Relaxed structures from a DFT study of S substituting for Si at the Σ5 (310)[001] symmetric tilt grain boundary in fluorite NiSi2

They can include metastable forms and reference structures, such as a clean host or a free molecule. Learned potentials proposed many of the starting structures, and made any amorphous part.

A periodic cell (Ni56SSi111), relaxed in r2SCAN with the first 26 atoms held:
168
Lattice="5.3861 8.5162 0 -5.3861 8.5162 0 0 0 24.5604" pbc="T T T"
Ni -2.555 5.174 0.981
Ni 2.831 5.174 0.981
Si -3.897 9 1.099
Si 1.489 9.001 1.099
Si -1.43 9.138 1.162
Si 3.956 9.138 1.162
Ni 0.074 2.162 1.95
Ni 0.074 10.678 1.95
Ni -0.148 6.167 22.592
Ni -0.148 14.683 22.592
Si -3.992 10.443 22.722
Si 1.394 10.443 22.722
Si -1.388 10.543 22.737
Si 3.998 10.544 22.737
Si -1.474 4.523 23.595
Si -1.474 13.039 23.595
Si 1.407 4.787 23.678
Ni -2.56 8.873 23.684
Ni 2.826 8.874 23.684
Si 1.407 13.303 23.678
Ni -4.142 7.049 24.383
Si -1.248 7.027 24.362
Ni 1.244 7.049 24.383
Si 4.138 7.027 24.362
Si 0.133 2.947 24.469
Si 0.133 11.463 24.469
Si -3.95 6.649 2.031
Si 1.437 6.65 2.031
Si -1.299 6.665 2.141
Si 4.088 6.665 2.14
Si -1.29 3.997 2.631
Si 1.467 4.002 2.637
Si -1.292 12.511 2.633
Si 1.469 12.516 2.636
Ni -2.605 8.318 3.023
Ni 2.784 8.318 3.022
Ni 0.087 5.728 3.653
Si -3.973 10.02 3.696
Si -1.247 10.029 3.716
Si 1.417 10.022 3.687
Si 4.142 10.026 3.723
Ni 0.087 14.241 3.652
Ni -2.615 11.734 4.507
Ni 2.777 11.735 4.501
Si -3.981 7.425 4.585
Si -1.24 7.442 4.628
Si 1.409 7.426 4.586
Si 4.147 7.442 4.63
Si -1.272 4.889 5.323
Si 1.432 4.889 5.328
Si -1.274 13.406 5.321
Si 1.435 13.4 5.319
Ni 0.104 9.15 5.43
Ni 0.101 0.627 5.453
Si -1.274 2.335 6.21
Si 1.456 2.336 6.219
Si -1.272 10.843 6.204
Si 1.46 10.849 6.21
Ni -2.625 6.572 6.268
Ni 2.764 6.575 6.27
Ni 0.075 4.042 7.012
Ni 0.081 12.55 6.997
Si -3.96 8.274 7.13
Si -1.257 8.283 7.102
Si 1.428 8.286 7.115
Si 4.122 8.281 7.129
Si -1.271 5.706 7.926
Si 1.41 5.709 7.925
Ni -2.573 9.962 7.929
Ni 2.805 9.978 7.929
Si -1.27 14.205 7.911
Si 1.403 14.219 7.907
Si -1.253 3.189 8.734
Si 1.45 3.168 8.688
Si -1.234 11.687 8.717
Si 1.445 11.69 8.691
Ni 0.048 7.417 8.776
Ni 0.033 15.91 8.817
Ni -2.635 4.847 9.597
Ni 2.78 4.818 9.583
Si -3.957 9.121 9.601
Si 1.43 9.11 9.608
Si -1.292 9.157 9.811
Si 4.081 9.165 9.804
Ni 0.165 2.37 10.323
Ni 0.171 10.9 10.345
Si -3.931 6.563 10.399
Si -1.357 6.623 10.446
Si 3.968 6.603 10.423
Si 1.374 6.505 10.465
Si 1.456 4.027 11.337
Si 1.513 12.493 11.342
Si -1.375 3.755 11.407
Ni 2.587 8.143 11.409
Ni -2.815 8.174 11.417
Si -1.46 12.204 11.38
Ni -1.256 10.009 12.103
Si 1.284 10.004 12.091
Ni 4.089 10.037 12.079
Si -4.087 10.052 12.077
S -0.18 14.011 12.071
Si -0.131 5.6 12.211
Ni -2.824 11.868 13.27
Ni 2.559 11.89 13.279
Si -3.968 7.938 13.441
Si -1.48 8.05 13.391
Si 3.912 8.089 13.382
Si 1.437 7.907 13.453
Ni -0.084 14.837 14.13
Ni -0.065 6.371 14.246
Si -1.438 10.38 14.324
Si 3.959 10.404 14.312
Si -4.091 10.37 14.423
Si 1.308 10.371 14.427
Si -1.45 4.523 14.936
Si 1.288 4.527 14.928
Si -1.472 13.011 14.94
Si 1.292 13.025 14.925
Ni -2.788 8.708 15.301
Ni 2.627 8.721 15.302
Ni -0.077 2.796 15.94
Si -4.143 6.973 15.94
Si 3.976 6.983 15.915
Ni -0.083 11.289 15.945
Si -1.414 7.016 15.979
Si 1.26 7.017 16.005
Ni -2.781 5.299 16.776
Ni 2.618 5.303 16.783
Si -4.142 9.594 16.907
Si -1.409 9.599 16.871
Si 1.252 9.586 16.911
Si 3.99 9.616 16.868
Si -1.432 3.636 17.605
Si 1.279 3.633 17.609
Si -1.43 12.147 17.609
Si 1.275 12.141 17.61
Ni -0.094 7.886 17.716
Ni -0.095 16.38 17.665
Si -1.46 6.192 18.489
Si 1.283 6.195 18.49
Ni -2.76 10.466 18.549
Ni 2.631 10.465 18.549
Si -1.453 14.705 18.49
Si 1.279 14.707 18.485
Ni -0.08 4.496 19.272
Ni -0.078 13.005 19.278
Si -4.125 8.749 19.369
Si -1.418 8.763 19.399
Si 1.265 8.761 19.393
Si 3.971 8.75 19.376
Si -1.399 2.823 20.197
Si 1.267 2.832 20.194
Ni -2.804 7.079 20.204
Ni 2.587 7.079 20.205
Si -1.402 11.335 20.199
Si 1.272 11.345 20.197
Ni -0.039 1.118 21.041
Si -1.44 5.361 20.968
Si 1.248 5.353 20.994
Si -1.439 13.877 20.968
Si 1.249 13.869 20.994
Ni -0.039 9.641 21.058
Ni -2.774 12.219 21.838
Ni 2.615 12.219 21.839
Si -1.419 7.942 21.877
Si 3.969 7.943 21.877
Si -4.076 7.906 22.085
Si 1.312 7.907 22.085

A periodic cell (Ni56SSi111), relaxed in r2SCAN with the first 26 atoms held:
168
Lattice="5.3861 8.5162 0 -5.3861 8.5162 0 0 0 24.5604" pbc="T T T"
Ni -2.555 5.174 0.981
Ni 2.831 5.174 0.981
Si -3.897 9 1.099
Si 1.489 9.001 1.099
Si -1.43 9.138 1.162
Si 3.956 9.138 1.162
Ni 0.074 2.162 1.95
Ni 0.074 10.678 1.95
Ni -0.148 6.167 22.592
Ni -0.148 14.683 22.592
Si -3.992 10.443 22.722
Si 1.394 10.443 22.722
Si -1.388 10.543 22.737
Si 3.998 10.544 22.737
Si -1.474 4.523 23.595
Si -1.474 13.039 23.595
Si 1.407 4.787 23.678
Ni -2.56 8.873 23.684
Ni 2.826 8.874 23.684
Si 1.407 13.303 23.678
Ni -4.142 7.049 24.383
Si -1.248 7.027 24.362
Ni 1.244 7.049 24.383
Si 4.138 7.027 24.362
Si 0.133 2.947 24.469
Si 0.133 11.463 24.469
Si -3.952 6.646 2.027
Si 1.436 6.647 2.029
Si -1.296 6.662 2.138
Si 4.087 6.665 2.138
Si -1.291 3.992 2.627
Si 1.468 3.997 2.635
Si -1.293 12.507 2.63
Si 1.469 12.513 2.633
Ni -2.607 8.312 3.017
Ni 2.78 8.314 3.022
Ni 0.088 5.718 3.65
Ni 0.085 14.235 3.645
Si -3.973 10.014 3.687
Si -1.248 10.02 3.712
Si 1.413 10.016 3.685
Si 4.142 10.02 3.715
Ni -2.615 11.721 4.5
Ni 2.775 11.727 4.496
Si -3.98 7.415 4.578
Si -1.241 7.434 4.619
Si 1.406 7.416 4.582
Si 4.145 7.432 4.623
Si -1.269 4.875 5.319
Si 1.433 4.872 5.319
Si -1.276 13.393 5.313
Si 1.432 13.392 5.313
Ni 0.102 0.618 5.433
Ni 0.097 9.137 5.426
Si -1.273 2.318 6.194
Si 1.461 2.315 6.213
Si -1.276 10.832 6.202
Si 1.454 10.837 6.198
Ni -2.621 6.556 6.252
Ni 2.763 6.557 6.262
Ni 0.084 4.014 6.999
Ni 0.075 12.536 6.982
Si -3.949 8.267 7.107
Si -1.265 8.266 7.097
Si 1.423 8.264 7.104
Si 4.124 8.267 7.104
Si -1.267 5.681 7.902
Si 1.404 5.69 7.912
Ni -2.571 9.949 7.93
Ni 2.798 9.953 7.905
Si -1.263 14.198 7.91
Si 1.403 14.205 7.896
Si -1.254 3.155 8.708
Si 1.453 3.152 8.691
Si -1.246 11.681 8.715
Si 1.44 11.674 8.669
Ni 0.039 7.388 8.757
Ni 0.059 15.906 8.757
Ni -2.622 4.814 9.541
Ni 2.777 4.815 9.562
Si -3.954 9.087 9.6
Si 1.4 9.095 9.581
Si 4.104 9.131 9.746
Si -1.283 9.128 9.811
Ni 0.15 2.342 10.303
Ni 0.156 10.889 10.308
Si -3.988 6.503 10.448
Si 1.404 6.508 10.436
Si -1.394 6.586 10.419
Si 4.022 6.579 10.427
Si 1.478 3.987 11.317
Ni 2.632 8.222 11.305
Si 1.504 12.511 11.316
Si -1.378 3.758 11.361
Ni -2.794 8.175 11.397
Si -1.39 12.231 11.418
Si -4.181 9.979 12.098
Ni 4.148 10.01 12.115
Si 1.382 10.072 12.051
Si -0.127 5.597 12.172
Ni -1.082 9.925 12.157
Si -0.101 14.078 12.184
Ni -2.813 11.82 13.246
Si 4.039 8.025 13.331
Ni 2.646 11.93 13.264
S 1.864 7.542 13.411
Si -3.878 7.879 13.45
Si -1.44 7.977 13.391
Ni -0.026 14.865 14.23
Ni -0.07 6.263 14.276
Si -1.421 10.371 14.325
Si 3.981 10.402 14.316
Si -4.067 10.35 14.431
Si 1.293 10.475 14.389
Si 1.308 4.475 14.925
Si -1.467 13.046 14.906
Si 1.323 13.039 14.919
Si -1.429 4.488 14.963
Ni -2.751 8.714 15.32
Ni 2.585 8.739 15.251
Ni -0.092 11.342 15.939
Ni -0.067 2.75 15.962
Si -4.122 7.013 16.013
Si -1.376 7.022 15.977
Si 3.993 7.028 15.968
Si 1.236 7.02 16.05
Ni -2.755 5.305 16.788
Ni 2.619 5.318 16.785
Si 3.975 9.579 16.844
Si -4.124 9.579 16.921
Si -1.392 9.628 16.875
Si 1.23 9.595 16.869
Si -1.421 3.63 17.606
Si 1.286 3.637 17.606
Si -1.429 12.169 17.61
Si 1.279 12.157 17.607
Ni -0.1 7.91 17.745
Ni -0.094 16.401 17.724
Si -1.45 6.199 18.5
Si 1.281 6.203 18.495
Ni 2.625 10.457 18.517
Si -1.45 14.705 18.499
Si 1.286 14.707 18.494
Ni -2.75 10.478 18.553
Ni -0.074 4.496 19.276
Ni -0.071 13.007 19.287
Si -4.119 8.767 19.389
Si -1.42 8.773 19.411
Si 1.27 8.768 19.399
Si 3.965 8.764 19.394
Si -1.401 2.818 20.182
Si 1.271 2.836 20.196
Ni -2.804 7.084 20.211
Ni 2.586 7.079 20.21
Si -1.395 11.34 20.204
Si 1.275 11.34 20.185
Si -1.438 5.362 20.967
Si 1.25 5.351 20.998
Si -1.438 13.877 20.971
Si 1.253 13.87 21
Ni -0.041 1.129 21.053
Ni -0.035 9.644 21.065
Ni -2.772 12.218 21.842
Ni 2.618 12.214 21.83
Si -1.415 7.944 21.879
Si 3.971 7.944 21.878
Si -4.078 7.908 22.086
Si 1.311 7.908 22.085

A periodic cell (Ni56SSi111), relaxed in r2SCAN with the first 26 atoms held:
168
Lattice="5.3861 8.5162 0 -5.3861 8.5162 0 0 0 24.5604" pbc="T T T"
Ni -2.555 5.174 0.981
Ni 2.831 5.174 0.981
Si -3.897 9 1.099
Si 1.489 9.001 1.099
Si -1.43 9.138 1.162
Si 3.956 9.138 1.162
Ni 0.074 2.162 1.95
Ni 0.074 10.678 1.95
Ni -0.148 6.167 22.592
Ni -0.148 14.683 22.592
Si -3.992 10.443 22.722
Si 1.394 10.443 22.722
Si -1.388 10.543 22.737
Si 3.998 10.544 22.737
Si -1.474 4.523 23.595
Si -1.474 13.039 23.595
Si 1.407 4.787 23.678
Ni -2.56 8.873 23.684
Ni 2.826 8.874 23.684
Si 1.407 13.303 23.678
Ni -4.142 7.049 24.383
Si -1.248 7.027 24.362
Ni 1.244 7.049 24.383
Si 4.138 7.027 24.362
Si 0.133 2.947 24.469
Si 0.133 11.463 24.469
Si -3.947 6.648 2.03
Si 1.439 6.649 2.027
Si -1.296 6.664 2.139
Si 4.091 6.659 2.14
Si -1.288 3.993 2.631
Si 1.476 3.998 2.635
Si -1.286 12.507 2.63
Si 1.471 12.511 2.633
Ni -2.607 8.317 3.02
Ni 2.784 8.316 3.014
Ni 0.096 5.723 3.647
Ni 0.094 14.23 3.648
Si -3.969 10.022 3.694
Si -1.241 10.024 3.718
Si 1.416 10.017 3.687
Si 4.146 10.016 3.715
Ni -2.596 11.731 4.501
Ni 2.78 11.72 4.49
Si -3.975 7.414 4.584
Si -1.232 7.438 4.616
Si 1.414 7.424 4.577
Si 4.156 7.437 4.613
Si -1.264 4.871 5.303
Si 1.45 4.881 5.315
Si -1.256 13.398 5.332
Si 1.445 13.387 5.321
Ni 0.097 0.615 5.441
Ni 0.103 9.142 5.429
Si -1.281 2.313 6.204
Ni -2.603 6.553 6.249
Ni 2.784 6.577 6.247
Si -3.913 10.829 6.2
Si -1.261 10.847 6.22
Si 1.465 10.84 6.206
Ni 0.092 4.004 6.969
Ni 0.104 12.535 7.003
Si -3.937 8.262 7.103
Si -1.253 8.266 7.094
Si 1.437 8.27 7.099
Si 4.135 8.271 7.133
Si -1.23 5.683 7.886
Si 1.404 5.697 7.87
Ni -2.568 9.945 7.9
Ni 2.783 9.964 7.941
Si -1.238 14.207 7.91
Si 1.432 14.212 7.911
Si -1.24 3.168 8.693
Si 1.47 3.15 8.679
Si 1.434 11.701 8.729
Ni 0.065 7.388 8.751
Si -1.227 11.674 8.774
Ni 0.097 15.904 8.778
Ni 2.746 4.844 9.475
Ni -2.554 4.856 9.546
Si 1.438 9.048 9.612
Si -3.918 9.116 9.606
Si -1.256 9.126 9.739
Si 4.133 9.095 9.751
Ni 0.145 2.353 10.282
Si 1.447 6.493 10.435
Ni 0.192 10.816 10.415
Si 4.073 6.462 10.463
Si -3.928 6.563 10.463
Si -1.342 6.638 10.46
Si 1.54 4.011 11.278
Si 1.637 12.563 11.292
Si -1.286 3.798 11.372
Ni 2.723 8.092 11.36
Ni -2.725 8.253 11.422
Si 1.845 10.151 11.894
Si -4.198 10.028 12.087
Ni 4.155 10.014 12.089
Si -0.038 5.63 12.185
S -1.048 11.742 12.158
Si -0.121 13.845 12.201
Ni -0.187 9.692 12.789
Ni 2.712 11.916 13.288
Si -3.973 7.91 13.42
Si 1.315 7.958 13.36
Si 3.882 8.009 13.362
Ni -2.923 11.878 13.351
Si -1.49 7.956 13.454
Ni -0.082 14.821 14.191
Ni -0.067 6.302 14.27
Si 3.974 10.357 14.32
Si -4.112 10.317 14.432
Si -1.525 10.388 14.439
Si 1.284 10.44 14.369
Si 1.319 13.027 14.892
Si -1.423 4.498 14.959
Si 1.259 4.512 14.982
Si -1.506 13.044 14.969
Ni 2.587 8.73 15.248
Ni -2.807 8.681 15.335
Si 3.958 7.019 15.941
Ni -0.079 2.754 15.97
Si -4.17 6.975 15.987
Si -1.408 7.006 15.977
Si 1.248 7.03 15.98
Ni -0.098 11.346 15.959
Ni -2.774 5.295 16.777
Ni 2.602 5.328 16.807
Si -4.151 9.577 16.934
Si -1.411 9.611 16.885
Si 1.235 9.607 16.865
Si 3.956 9.59 16.86
Si -1.44 3.626 17.609
Si 1.278 3.633 17.61
Si -1.438 12.173 17.633
Si 1.266 12.155 17.622
Ni -0.095 7.899 17.711
Ni -0.121 16.391 17.71
Si -1.457 6.197 18.488
Si 1.27 6.21 18.499
Ni 2.612 10.463 18.538
Si -1.466 14.71 18.509
Si 1.271 14.707 18.483
Ni -2.758 10.475 18.557
Ni -0.084 4.496 19.272
Ni -0.08 13.016 19.299
Si -4.131 8.76 19.383
Si -1.419 8.766 19.403
Si 1.26 8.761 19.388
Si 3.954 8.761 19.394
Si -1.407 2.821 20.189
Si 1.264 2.834 20.199
Ni -2.805 7.081 20.198
Ni 2.576 7.083 20.22
Si -1.401 11.34 20.206
Si 1.266 11.346 20.196
Ni -0.045 1.125 21.049
Si -1.443 5.363 20.968
Si 1.245 5.352 20.995
Si -1.446 13.881 20.977
Si 1.25 13.873 21
Ni -0.039 9.641 21.059
Ni -2.776 12.219 21.841
Ni 2.615 12.217 21.836
Si -1.419 7.942 21.877
Si 3.967 7.945 21.88
Si -4.079 7.907 22.084
Si 1.307 7.91 22.089

A periodic cell (Ni56SSi111), relaxed in r2SCAN with the first 26 atoms held:
168
Lattice="5.3861 8.5162 0 -5.3861 8.5162 0 0 0 24.5604" pbc="T T T"
Ni -2.555 5.174 0.981
Ni 2.831 5.174 0.981
Si -3.897 9 1.099
Si 1.489 9.001 1.099
Si -1.43 9.138 1.162
Si 3.956 9.138 1.162
Ni 0.074 2.162 1.95
Ni 0.074 10.678 1.95
Ni -0.148 6.167 22.592
Ni -0.148 14.683 22.592
Si -3.992 10.443 22.722
Si 1.394 10.443 22.722
Si -1.388 10.543 22.737
Si 3.998 10.544 22.737
Si -1.474 4.523 23.595
Si -1.474 13.039 23.595
Si 1.407 4.787 23.678
Ni -2.56 8.873 23.684
Ni 2.826 8.874 23.684
Si 1.407 13.303 23.678
Ni -4.142 7.049 24.383
Si -1.248 7.027 24.362
Ni 1.244 7.049 24.383
Si 4.138 7.027 24.362
Si 0.133 2.947 24.469
Si 0.133 11.463 24.469
Si -3.945 6.647 2.028
Si 1.436 6.641 2.033
Si -1.287 6.651 2.142
Si 4.097 6.655 2.137
Si -1.286 3.986 2.631
Si 1.476 3.991 2.635
Si -1.289 12.505 2.628
Si 1.479 12.507 2.639
Ni -2.595 8.306 3.021
Ni 2.787 8.306 3.019
Ni 0.095 14.227 3.645
Ni 0.093 5.702 3.664
Si -3.964 10.01 3.687
Si -1.235 10.011 3.718
Si 1.424 10.01 3.685
Si 4.154 10.007 3.72
Ni -2.603 11.72 4.494
Ni 2.793 11.712 4.504
Si -3.963 7.398 4.582
Si -1.228 7.424 4.626
Si 1.42 7.401 4.582
Si 4.156 7.423 4.621
Si -1.251 4.853 5.344
Si 1.442 4.854 5.339
Si -1.256 13.38 5.316
Si 1.45 13.381 5.311
Ni 0.118 0.602 5.432
Ni 0.121 9.123 5.431
Si -1.254 2.299 6.21
Si -3.908 10.818 6.208
Si -1.258 10.823 6.19
Si 1.483 10.816 6.21
Ni -2.604 6.54 6.265
Ni 2.777 6.543 6.258
Ni 0.104 3.981 7.04
Ni 0.104 12.516 6.981
Si -3.938 8.248 7.109
Si -1.239 8.247 7.103
Si 4.143 8.243 7.102
Si 1.448 8.251 7.111
Si -1.241 5.665 7.915
Si 1.433 5.665 7.918
Ni -2.548 9.939 7.9
Ni 2.835 9.933 7.931
Si -1.247 14.173 7.9
Si 1.426 14.183 7.91
Si -1.215 11.657 8.705
Si 1.479 11.666 8.673
Si -1.224 3.133 8.764
Si 1.47 3.104 8.752
Ni 0.073 7.369 8.767
Ni 0.06 15.869 8.76
Ni -2.584 4.81 9.568
Ni 2.808 4.786 9.552
Si -3.934 9.067 9.55
Si 1.439 9.06 9.594
Si -1.27 9.138 9.796
Si 4.09 9.077 9.785
Ni 0.202 10.866 10.303
Ni 0.155 2.29 10.381
Si -1.352 6.594 10.424
Si 4.021 6.554 10.438
Si 1.407 6.434 10.457
Si -3.962 6.504 10.461
Si 1.478 12.533 11.319
Si -1.389 3.72 11.416
Si 1.524 3.964 11.357
Ni 2.576 8.1 11.397
Ni -2.733 8.168 11.359
Si -1.358 12.232 11.392
Si 1.383 10.02 12.043
Ni -1.067 9.965 12.134
Si -0.132 5.57 12.179
Ni 4.077 9.913 12.155
Si -0.105 14.104 12.201
S -4.514 9.606 12.379
Ni 2.553 11.859 13.264
Ni -2.65 12.125 13.335
Si -3.866 7.721 13.431
Si 1.382 7.896 13.43
Si 3.807 7.952 13.432
Si -1.466 8.068 13.374
Ni -0.105 6.357 14.228
Ni -0.049 14.882 14.249
Si -1.431 10.451 14.285
Si -3.95 10.558 14.326
Si 1.249 10.371 14.395
Si 3.879 10.387 14.359
Si -1.48 4.532 14.905
Si 1.32 4.595 14.91
Si 1.289 13.042 14.925
Si -1.407 13.104 15.001
Ni 2.552 8.72 15.32
Ni -2.78 8.778 15.253
Ni -0.064 2.808 15.869
Si 1.206 7.021 16.012
Si 3.968 7.044 15.978
Si -4.129 7.075 16.002
Si -1.432 7.056 15.966
Ni -0.079 11.328 15.953
Ni -2.783 5.336 16.773
Ni 2.606 5.346 16.81
Si 3.978 9.637 16.847
Si -4.146 9.624 16.859
Si -1.416 9.636 16.852
Si 1.222 9.614 16.922
Si 1.266 3.65 17.58
Si -1.423 3.66 17.57
Si -1.442 12.177 17.607
Si 1.281 12.173 17.611
Ni -0.126 7.91 17.724
Ni -0.102 16.438 17.703
Si -1.469 6.207 18.494
Si 1.264 6.222 18.5
Si 3.927 6.225 18.508
Ni -2.772 10.487 18.531
Ni 2.638 10.493 18.537
Si 1.27 14.734 18.485
Ni -0.085 4.503 19.262
Ni -0.085 13.028 19.274
Si -4.124 8.782 19.38
Si -1.441 8.782 19.398
Si 1.262 8.781 19.381
Si 3.962 8.782 19.397
Si -1.398 2.832 20.195
Si 1.262 2.841 20.188
Ni -2.815 7.09 20.209
Ni 2.577 7.101 20.215
Si -1.407 11.35 20.19
Si 1.268 11.363 20.187
Si -1.446 5.369 20.964
Si 1.246 5.36 20.989
Ni -0.042 9.654 21.048
Si -1.448 13.888 20.97
Si 1.247 13.874 20.997
Ni -0.039 1.131 21.057
Ni -2.777 12.222 21.835
Ni 2.613 12.221 21.837
Si -1.418 7.948 21.875
Si 3.97 7.949 21.88
Si -4.08 7.911 22.087
Si 1.306 7.914 22.088

A periodic cell (Ni56SSi111), relaxed in r2SCAN with the first 26 atoms held:
168
Lattice="5.3861 8.5162 0 -5.3861 8.5162 0 0 0 24.5604" pbc="T T T"
Ni -2.555 5.174 0.981
Ni 2.831 5.174 0.981
Si -3.897 9 1.099
Si 1.489 9.001 1.099
Si -1.43 9.138 1.162
Si 3.956 9.138 1.162
Ni 0.074 2.162 1.95
Ni 0.074 10.678 1.95
Ni -0.148 6.167 22.592
Ni -0.148 14.683 22.592
Si -3.992 10.443 22.722
Si 1.394 10.443 22.722
Si -1.388 10.543 22.737
Si 3.998 10.544 22.737
Si -1.474 4.523 23.595
Si -1.474 13.039 23.595
Si 1.407 4.787 23.678
Ni -2.56 8.873 23.684
Ni 2.826 8.874 23.684
Si 1.407 13.303 23.678
Ni -4.142 7.049 24.383
Si -1.248 7.027 24.362
Ni 1.244 7.049 24.383
Si 4.138 7.027 24.362
Si 0.133 2.947 24.469
Si 0.133 11.463 24.469
Si -3.954 6.644 2.026
Si 1.432 6.645 2.027
Si -1.299 6.662 2.137
Si 4.088 6.662 2.137
Si -1.294 3.989 2.627
Si 1.466 3.996 2.634
Si -1.294 12.506 2.627
Si 1.467 12.511 2.632
Ni -2.611 8.31 3.016
Ni 2.778 8.31 3.017
Ni 0.082 5.715 3.647
Ni 0.085 14.231 3.646
Si -3.976 10.009 3.686
Si -1.251 10.015 3.71
Si 1.408 10.008 3.686
Si 4.139 10.013 3.712
Ni -2.616 11.719 4.492
Ni 2.77 11.717 4.494
Si -3.981 7.41 4.579
Si -1.251 7.425 4.62
Si 1.401 7.411 4.575
Si 4.142 7.428 4.618
Si -1.279 4.871 5.313
Si 1.428 4.866 5.313
Si -1.276 13.387 5.309
Si 1.431 13.383 5.313
Ni 0.099 0.609 5.429
Ni 0.088 9.124 5.424
Si -1.28 2.304 6.192
Si 1.454 2.308 6.198
Ni 2.758 6.551 6.246
Si -1.282 10.823 6.193
Si 1.448 10.822 6.193
Ni -2.63 6.549 6.257
Ni 0.075 4.01 6.984
Ni 0.077 12.525 6.98
Si 1.413 8.246 7.101
Si 4.12 8.249 7.1
Si -3.967 8.252 7.113
Si -1.267 8.252 7.106
Si -1.271 5.674 7.906
Si 1.398 5.684 7.897
Ni -2.585 9.937 7.909
Ni 2.79 9.926 7.894
Si -1.271 14.187 7.893
Si 1.393 14.199 7.906
Si 1.431 3.128 8.671
Si -1.282 3.15 8.676
Si -1.247 11.656 8.697
Si 1.449 11.658 8.659
Ni 0.041 7.371 8.773
Ni 0.036 15.886 8.774
Ni -2.624 4.808 9.541
Ni 2.77 4.798 9.527
Si -3.969 9.078 9.591
Si 1.426 9.062 9.587
Si -1.301 9.112 9.791
Si 4.052 9.082 9.781
Ni 0.089 2.317 10.256
Ni 0.174 10.857 10.28
Si 3.993 6.545 10.445
Si -1.395 6.567 10.449
Si -3.999 6.484 10.464
Si 1.371 6.456 10.464
Si 1.404 3.967 11.207
Si -1.38 12.245 11.327
Si 1.463 12.501 11.297
Si -1.407 3.728 11.361
Ni 2.567 8.119 11.404
Ni -2.817 8.168 11.383
Si -4.238 9.963 12.072
Ni -1.161 9.953 12.066
Si 1.275 9.982 12.068
Ni 4.125 9.969 12.089
Si -0.154 5.556 12.223
Si -0.113 14.088 12.206
Ni -2.87 11.635 12.958
Ni 2.578 11.836 13.208
Si 3.948 8.025 13.377
Si -1.461 8.076 13.368
Si 1.456 7.854 13.454
Si -3.897 7.965 13.465
Ni -0.147 6.441 14.231
Ni 0.075 14.921 14.241
S 2.284 4.852 14.325
Si -1.409 10.402 14.269
Si 3.98 10.399 14.3
Si -4.043 10.404 14.44
Si 1.346 10.373 14.412
Si -1.337 4.526 14.944
Si 1.472 13.067 14.87
Si -1.144 13.209 15.114
Ni 2.641 8.718 15.29
Ni -2.72 8.766 15.319
Ni -0.04 11.35 15.904
Ni -0.11 2.704 15.973
Si -1.394 7.036 16.002
Si -4.055 7.064 16.028
Si 1.22 7.056 16.015
Si 4.052 7.077 15.984
Ni -2.744 5.313 16.806
Ni 2.651 5.357 16.798
Si -4.113 9.609 16.92
Si 1.269 9.597 16.89
Si 3.988 9.594 16.889
Si -1.376 9.662 16.87
Si -1.403 3.637 17.601
Si 1.279 3.648 17.573
Si -1.423 12.163 17.607
Si 1.301 12.162 17.613
Ni -0.098 7.946 17.748
Ni -0.06 16.405 17.744
Si -1.435 6.21 18.497
Si 1.271 6.21 18.462
Si -1.431 14.724 18.51
Si 1.297 14.702 18.501
Ni -2.739 10.484 18.565
Ni 2.624 10.468 18.553
Ni -0.071 4.51 19.284
Ni -0.077 13.004 19.283
Si -4.098 8.772 19.399
Si -1.42 8.781 19.415
Si 1.27 8.774 19.412
Si 3.974 8.769 19.398
Si -1.394 2.833 20.19
Si 1.272 2.849 20.178
Ni -2.793 7.079 20.217
Ni 2.588 7.077 20.199
Si -1.393 11.338 20.214
Si 1.269 11.342 20.198
Si -1.435 5.36 20.971
Si 1.252 5.355 20.998
Si -1.439 13.876 20.971
Si 1.254 13.87 20.998
Ni -0.034 1.137 21.051
Ni -0.037 9.643 21.077
Ni -2.774 12.218 21.842
Ni 2.615 12.216 21.838
Si -1.414 7.942 21.882
Si 3.975 7.949 21.875
Si -4.075 7.909 22.084
Si 1.31 7.904 22.081
